Relaxed structures: Fm-3m LaH2(110) on I-42d ZnGeAs2(110)

2 cells of LaH2(110) on 1 of ZnGeAs2(110), with [1-12] along [1-11]; the film is strained by +0.1% and −1.2% in the plane and +0.5% along its normal. The learned potential PET-MAD placed the film on the substrate, for up to three pairs of terminations. DFT then relaxed up to 6 Å on each side of the interface, with the rest of the substrate held and the rest of the film rigid, and the same atoms of each slab alone.

The interface (24 As, 12 Ge, 24 H, 12 La and 12 Zn atoms), relaxed in r2SCAN+rVV10:
84
Lattice="6.8673 0 0 -2.2105 6.5018 0 0 0 48" pbc="T T F"
As 1.345 3.976 7.18
As 5.852 0.654 7.414
Zn -0.749 3.065 7.953
Ge 1.511 6.154 7.976
Zn 2.263 3.311 9.402
As 2.325 0.848 9.527
Ge -2.172 6.493 9.51
As 4.605 4.05 9.551
As 5.754 0.795 11.535
Ge 5.752 3.236 11.538
As 1.192 4.051 11.514
Zn 1.238 6.501 11.548
Zn 0 0 13.532
As 2.3 0.815 13.535
Ge 2.328 3.251 13.532
As 4.626 4.062 13.53
Ge 3.434 0 15.532
As 5.731 0.811 15.534
Zn -1.105 3.251 15.532
As 1.195 4.066 15.529
Ge 0 0 17.531
As 2.297 0.811 17.529
Zn 2.328 3.251 17.531
As 4.629 4.066 17.534
Zn 3.434 0 19.531
As 5.734 0.815 19.528
Ge -1.105 3.251 19.531
As 1.192 4.062 19.533
Zn 0 0 21.53
As 2.3 0.815 21.532
Ge 2.328 3.251 21.53
As 4.626 4.062 21.527
Ge 3.434 0 23.529
As 5.731 0.811 23.532
Zn -1.105 3.251 23.529
As 1.195 4.066 23.527
As 2.292 0.819 25.51
Zn 2.319 3.256 25.541
As 4.618 4.05 25.493
Ge -2.203 6.479 25.542
Ge -1.086 3.212 27.45
Zn 1.234 6.488 27.459
As 5.746 0.782 27.581
As 1.186 4.065 27.569
As 4.559 4.112 29.33
As 2.353 0.878 29.436
Zn 0.068 0.059 29.655
Ge 2.273 3.269 29.652
H 0.02 2.515 30.875
La 4.751 1.561 31.009
La 0.139 4.864 30.979
H 2.312 5.744 30.958
H 5.617 3.394 32.646
La 1.241 1.588 32.658
La 3.57 4.883 32.711
H 3.347 0.14 32.763
H 3.417 2.519 32.824
H 5.881 0.761 32.926
H 1.308 4.011 32.856
H -1.108 5.753 32.877
H 0.103 2.416 34.731
H 2.293 0.845 34.796
La 4.612 1.636 34.77
H 4.646 4.092 34.804
La 0.102 4.891 34.778
H 2.444 5.672 34.752
H 5.748 0.838 36.753
La 1.194 1.64 36.758
H 3.503 2.444 36.751
H 1.209 4.089 36.753
La 3.522 4.891 36.758
H -1.036 5.695 36.751
H 2.341 0.817 38.758
La 4.625 1.639 38.802
H 0.039 2.463 38.757
H 4.67 4.068 38.758
La 0.086 4.89 38.802
H 2.368 5.714 38.757
La 1.19 1.642 40.561
La 3.518 4.893 40.561
H 5.828 0.778 40.791
H 3.416 2.504 40.786
H 1.289 4.029 40.791
H -1.123 5.755 40.786

The strained slab of Fm-3m LaH2(110) alone (24 H and 12 La atoms), relaxed in r2SCAN+rVV10:
36
Lattice="6.8673 0 0 -2.2105 6.5018 0 0 0 24" pbc="T T F"
H 2.416 0.767 6.998
H 0.022 2.482 6.999
H 4.745 4.018 6.998
H 2.35 5.733 6.999
La 4.653 1.624 7.159
La 0.114 4.875 7.159
H 5.796 0.805 8.982
La 1.22 1.624 8.967
H 3.511 2.442 8.983
H 1.257 4.056 8.982
La 3.549 4.875 8.967
H -1.027 5.693 8.983
H 2.342 0.82 11.003
La 4.655 1.623 11.003
H 0.1 2.426 11.004
H 4.67 4.071 11.003
La 0.116 4.874 11.003
H 2.429 5.677 11.004
H 5.777 0.82 12.996
La 1.223 1.622 13.001
H 3.532 2.426 12.994
H 1.238 4.07 12.996
La 3.551 4.873 13.001
H -1.006 5.677 12.994
H 2.37 0.799 15.001
La 4.654 1.621 15.045
H 0.068 2.445 15
H 4.699 4.05 15.001
La 0.115 4.872 15.045
H 2.397 5.696 15
La 1.219 1.624 16.804
La 3.548 4.874 16.804
H 5.857 0.76 17.034
H 3.445 2.486 17.029
H 1.318 4.011 17.034
H -1.094 5.737 17.029
